Relaxed surfaces of TiTaC2 (R-3m)

Miller indices refer to the conventional cell with roughly a = 3.1 Å, c = 15.2 Å. A slab's termination, or an adsorbate's site, needn't be the most stable one. Unless it was free, the lattice is the bulk crystal's, which may come from another functional.

A (10-14) slab with N added as an adsorbate (C16NTa8Ti8), relaxed in r2SCAN with the first 16 atoms held:
33
Lattice="-6.2284 0 0 -3.1142 -6.2156 0 0 0 21.5175" pbc="T T F"
C -6.228 -3.107 6.176
C -3.114 -3.107 6.176
C -6.228 -0.006 6.184
C -3.114 -0.006 6.184
Ta -7.785 -4.677 6.322
Ta -4.671 -4.677 6.322
Ti -4.671 -1.548 6.318
Ti -1.557 -1.548 6.318
C -7.785 -4.679 8.376
C -4.671 -4.679 8.376
Ta -6.228 -3.089 8.445
Ta -3.114 -3.089 8.445
C -4.671 -1.529 8.369
C -1.557 -1.529 8.369
Ti -6.228 -0.015 8.453
Ti -3.114 -0.015 8.453
Ti -7.785 -4.652 10.547
C -9.33 -6.195 10.619
C -6.241 -6.195 10.619
Ti -4.671 -4.669 10.556
C -6.23 -3.122 10.63
C -3.113 -3.122 10.63
Ta -4.671 -1.553 10.557
Ta -1.557 -1.54 10.627
Ta -9.309 -6.193 12.731
Ta -6.262 -6.193 12.731
Ti -6.17 -3.167 12.663
Ti -3.172 -3.167 12.663
C -7.785 -4.685 12.839
C -4.671 -4.595 12.775
C -4.671 -1.558 12.844
C -1.557 -1.619 12.888
N -1.557 -0.802 13.958

A (10-14) slab with N added as an adsorbate (C16NTa8Ti8), relaxed in r2SCAN with the first 16 atoms held:
33
Lattice="-6.2284 0 0 -3.1142 -6.2156 0 0 0 21.5175" pbc="T T F"
C -6.228 -3.107 6.176
C -3.114 -3.107 6.176
C -6.228 -0.006 6.184
C -3.114 -0.006 6.184
Ta -7.785 -4.677 6.322
Ta -4.671 -4.677 6.322
Ti -4.671 -1.548 6.318
Ti -1.557 -1.548 6.318
C -7.785 -4.679 8.376
C -4.671 -4.679 8.376
Ta -6.228 -3.089 8.445
Ta -3.114 -3.089 8.445
C -4.671 -1.529 8.369
C -1.557 -1.529 8.369
Ti -6.228 -0.015 8.453
Ti -3.114 -0.015 8.453
Ti -7.786 -4.655 10.548
Ti -4.67 -4.636 10.546
Ta -1.54 -1.555 10.539
C -6.223 -6.188 10.618
C -3.114 -6.186 10.628
C -6.232 -3.121 10.641
C -3.107 -3.122 10.633
Ta -4.679 -1.559 10.607
Ta -6.261 -6.176 12.674
Ta -3.109 -6.137 12.744
Ti -3.155 -3.124 12.68
C -7.793 -4.649 12.845
Ti -6.216 -3.151 12.755
C -4.583 -1.549 12.761
C -4.671 -4.646 12.856
C -1.63 -1.561 13.133
N -6.823 -1.571 13.959
